Relaxed structures from a DFT study of Zn on Si's site in SiO2 (P3221)

They can include metastable forms and reference structures, such as a clean host or a free molecule. Learned potentials proposed many of the starting structures, and made any amorphous part.

A periodic cell (O96Si47Zn, charge -1, net moment 1 μB), relaxed in HSE06:
144
Lattice="-12.2981 4.2602 0 -2.4596 -12.7805 0 7.3788 4.2602 10.8321" pbc="T T T"
Si -6.021 -10.516 0.015
Zn -13.424 -6.19 0.005
Si -8.477 -6.299 0.058
O -11.657 -6.078 0.521
O -6.989 -6.021 0.615
O -2.172 -6.028 0.563
O -7.083 2.534 0.628
O -4.573 -10.306 0.664
O -9.565 -1.778 0.66
O -4.642 -1.766 0.656
O -12.003 2.501 0.657
O -12.026 -2.526 1.142
O -7.098 -2.506 1.141
O -9.532 1.78 1.147
O -4.615 1.792 1.145
O -4.574 -6.77 1.162
O -2.175 -2.472 1.15
O -9.335 -6.811 1.324
O -2.095 -11.062 1.476
Si -1.197 -6.532 1.748
Si -10.872 -6.567 1.804
Si -6.027 -6.526 1.807
Si -8.542 -2.261 1.807
Si -3.626 -2.257 1.81
Si -10.983 2.012 1.801
Si -6.073 2.032 1.78
Si -3.596 -10.764 1.881
O -1.714 -7.884 2.44
O -11.485 0.616 2.432
O -6.597 0.65 2.421
O -11.466 -7.924 2.453
O -6.561 -7.894 2.465
O -9.043 -3.637 2.466
O -4.12 -3.643 2.462
O -1.768 0.658 2.496
O -1.111 -5.374 2.879
O -3.661 -9.6 3.019
O -10.864 -5.46 2.998
O -5.971 -5.408 2.97
O -3.573 -1.156 2.985
O -8.441 -1.131 2.952
O 1.386 -1.142 2.969
O -5.99 3.136 2.952
Si -7.505 -8.522 3.613
Si -2.636 -8.511 3.602
Si -9.966 -4.29 3.618
Si -5.055 -4.259 3.624
Si -0.154 -4.273 3.557
Si -7.501 0.01 3.592
Si -2.653 -0.01 3.645
Si -9.975 4.27 3.593
O -1.06 -3.116 4.214
O -8.437 -7.392 4.277
O -3.512 -7.333 4.26
O -10.925 -3.167 4.258
O -6.002 -3.122 4.255
O -8.442 1.131 4.259
O -3.608 1.083 4.336
O 1.396 1.127 4.282
O -1.688 -9.149 4.746
O 0.748 -4.93 4.72
O -6.538 -0.611 4.726
O -9.007 -4.876 4.778
O -4.138 -4.865 4.803
O -1.685 -0.637 4.774
O -9.052 3.636 4.758
O -4.127 3.611 4.771
Si -8.517 -6.264 5.424
Si 1.288 -6.287 5.393
Si -3.608 -6.247 5.437
Si -6.066 -1.992 5.41
Si -1.142 -2.017 5.392
Si -8.533 2.264 5.404
Si 1.296 2.265 5.412
Si -3.642 2.238 5.457
O -9.565 -1.755 6.035
O 0.305 -1.763 6.049
O -7.084 2.531 6.046
O -7.068 -6.039 6.078
O -2.167 -5.991 6.105
O -4.616 -1.794 6.076
O -2.188 2.456 6.109
O 2.742 2.522 6.077
O -2.141 -2.544 6.534
O -7.114 -2.443 6.54
O -4.617 -6.813 6.558
O 0.287 -6.774 6.559
O 2.755 -2.494 6.558
O -4.65 1.782 6.627
O 0.288 1.776 6.575
O -7.088 6.036 6.568
Si -6.06 -6.561 7.224
Si -1.147 -6.513 7.238
Si -3.586 -2.315 7.208
Si -8.554 -2.214 7.212
Si 1.311 -2.237 7.218
Si -6.121 2.013 7.233
Si 3.762 2.026 7.222
Si -1.154 1.989 7.255
O -4.041 -3.729 7.817
O -6.679 0.641 7.84
O -1.671 -7.893 7.877
O -9.056 -3.606 7.851
O 0.785 -3.605 7.878
O -1.623 0.609 7.935
O 3.259 0.649 7.886
O -4.148 4.841 7.853
O 3.747 -5.338 8.348
O -5.946 -5.469 8.385
O -1.028 -5.413 8.407
O -3.475 -1.188 8.355
O 1.383 -1.098 8.358
O -6.058 3.133 8.393
O -1.08 3.133 8.394
O 3.847 3.149 8.374
Si 2.334 -8.5 9.019
Si -5.068 -4.239 8.973
Si 4.642 -4.17 9.021
Si 2.298 0.042 9.031
Si -5.078 4.239 9.026
Si -0.155 4.283 9.037
Si -0.106 -4.261 9.051
Si -2.577 -0.061 9.06
O -6.07 -3.081 9.374
O 3.679 -2.946 9.505
O 1.35 1.198 9.632
O 1.397 -7.379 9.689
O -1.059 -3.159 9.728
O -3.525 1.079 9.686
O -5.983 5.389 9.69
O -1.084 5.437 9.661
O 0.862 -4.873 10.184
O -4.164 -4.841 10.186
O -1.656 -0.678 10.233
O -4.135 3.586 10.158
O 5.727 3.634 10.16
O 0.767 3.672 10.213
O 3.181 -0.537 10.251
O -6.864 -0.365 10.309
Si 3.728 -1.963 10.784
Si -3.628 2.211 10.825
Si 1.286 2.278 10.828
Si 6.229 2.265 10.831
Si -1.166 6.568 10.815
